Relaxed structures from a DFT study of Al in place of Zr paired with a vacancy of O at the 180° domain wall on (010) in polar orthorhombic (Pca21) ZrO2

They can include metastable forms and reference structures, such as a clean host or a free molecule. Learned potentials proposed many of the starting structures, and made any amorphous part.

The defect with the wall at one place (AlO111Zr55, charge +1), relaxed in r2SCAN+rVV10:
167
Lattice="5.0826 5.2714 0 -5.0826 5.2714 0 0.0007 0.0002 35.3542" pbc="T T T"
O -1.241 1.379 0.221
O -3.781 6.532 0.218
O 1.302 6.532 0.218
O -1.241 6.65 0.221
Zr 0.062 2.809 1.15
Zr -2.479 5.093 1.146
Zr 2.603 5.093 1.146
Zr 0.061 8.08 1.15
O -3.129 3.304 2.134
O 1.954 3.304 2.133
O -0.591 4.588 2.134
O -0.59 9.859 2.135
O -0.565 1.952 2.904
O -3.109 5.933 2.903
O 1.973 5.933 2.903
O -0.565 7.223 2.904
Zr -2.444 7.723 3.848
Zr 2.639 7.723 3.848
Zr 0.099 0.155 3.852
Zr 0.099 5.426 3.851
O -1.176 3.851 4.847
O -3.718 4.017 4.85
O 1.364 4.016 4.848
O -1.175 9.123 4.848
O -1.163 1.208 5.25
O -1.163 6.481 5.249
O 1.38 6.658 5.249
O -3.702 6.657 5.25
Zr 0.095 2.775 6.199
Zr -2.443 5.083 6.197
Zr 2.636 5.083 6.194
Zr 0.096 8.046 6.197
O -3.145 3.31 7.224
O 1.94 3.308 7.223
O -0.6 4.543 7.218
O -0.61 9.807 7.226
O -0.577 1.91 7.939
O -3.118 5.932 7.94
O 1.963 5.929 7.936
O -0.576 7.183 7.94
Zr 0.12 0.126 8.895
Zr 0.124 5.398 8.899
Zr -2.413 7.712 8.892
Zr 2.66 7.707 8.895
O -1.156 3.821 9.912
O -3.703 4.011 9.924
O 1.389 4.008 9.926
O -1.144 9.084 9.944
O -1.126 6.447 10.313
O 3.957 6.437 10.31
O -3.666 6.649 10.297
O 1.41 6.654 10.295
Zr 0.129 2.742 11.244
Zr -2.43 5.075 11.241
Zr 2.663 5.059 11.269
Zr 0.123 8.014 11.266
O -3.151 3.322 12.293
O 1.932 3.293 12.319
O -0.641 4.485 12.289
O -0.644 9.741 12.397
O 1.948 5.937 12.947
O -0.556 1.867 12.974
O -3.095 5.947 13.002
O -0.562 7.164 13.018
Zr -2.341 2.447 13.905
Zr 0.121 5.333 13.918
Zr -4.887 5.377 13.987
Zr -2.357 7.705 13.984
O -1.095 3.731 15.023
O -3.645 4.003 15.001
O 1.423 4.011 14.951
O 1.462 6.616 15.249
O -1.078 6.347 15.345
O -1.091 9.049 15.327
O 3.987 6.373 15.362
O -3.627 6.678 15.362
Zr 2.561 5.111 16.265
Zr 0.276 7.841 16.319
Zr 0.148 2.695 16.391
Zr -2.416 5.083 16.417
O -3.194 3.352 17.39
O 1.937 3.408 17.365
O -0.645 4.433 17.425
O 1.776 6.049 17.878
O -0.611 1.561 17.999
O -3.234 5.99 18.044
O -0.679 7.281 17.977
Zr 2.734 7.692 19.031
Zr 0.079 5.46 19.063
Zr -2.417 7.826 19.074
Al 0.402 0.534 19.289
O -1.218 3.848 20.018
O 1.341 4.159 20.02
O -3.861 4.306 20.037
O -1.236 9.111 20.056
O 1.426 6.783 20.331
O -1.052 1.21 20.388
O 1.41 1.561 20.414
O -1.144 6.507 20.381
Zr -2.472 5.166 21.411
Zr 2.684 5.16 21.393
Zr 0.102 8.168 21.373
Zr 0.082 2.882 21.46
O -3.118 3.372 22.327
O 1.934 3.393 22.373
O -0.608 4.645 22.361
O -0.606 9.896 22.397
O -0.628 1.999 23.127
O -3.179 6.019 23.103
O 1.92 6.022 23.087
O -0.62 7.277 23.09
Zr 0.045 0.222 24.128
Zr 0.051 5.508 24.098
Zr -2.485 7.789 24.101
Zr 2.581 7.78 24.102
O -3.795 3.941 25.028
O 1.29 3.946 25.035
O -1.251 4.061 25.032
O 3.831 4.058 25.052
O -1.233 1.31 25.48
O 1.32 1.421 25.477
O -1.223 6.581 25.468
O 1.316 6.691 25.471
Zr 0.02 2.857 26.431
Zr -2.517 5.137 26.429
Zr 2.556 5.135 26.436
Zr 0.02 8.124 26.439
O -1.875 3.344 27.388
O 3.209 3.343 27.395
O -4.411 4.639 27.386
O 0.668 4.638 27.391
O 0.661 1.995 28.163
O -1.873 5.981 28.16
O 3.206 5.979 28.166
O 0.665 7.265 28.164
Zr 0.005 0.2 29.136
Zr 0.006 5.471 29.14
Zr -2.536 7.766 29.135
Zr 2.55 7.767 29.134
O 1.274 3.901 30.097
O -1.266 4.056 30.097
O 3.817 4.056 30.098
O 1.274 9.173 30.096
O -1.266 1.419 30.513
O -3.807 6.535 30.511
O 1.277 6.537 30.513
O -1.267 6.69 30.512
Zr 0.008 2.825 31.479
Zr -2.535 5.12 31.475
Zr 2.549 5.121 31.475
Zr 0.008 8.097 31.478
O -1.876 3.325 32.444
O 3.207 3.325 32.444
O -4.414 4.613 32.446
O 0.669 4.613 32.446
O 0.674 1.977 33.22
O -1.865 5.953 33.22
O 3.218 5.954 33.22
O 0.673 7.249 33.221
Zr 0.029 0.184 34.182
Zr 0.029 5.456 34.181
Zr -2.512 7.738 34.177
Zr 2.571 7.738 34.177
O -1.213 3.9 35.129
O -3.756 4.013 35.133
O 1.327 4.013 35.133
O -1.212 9.172 35.129
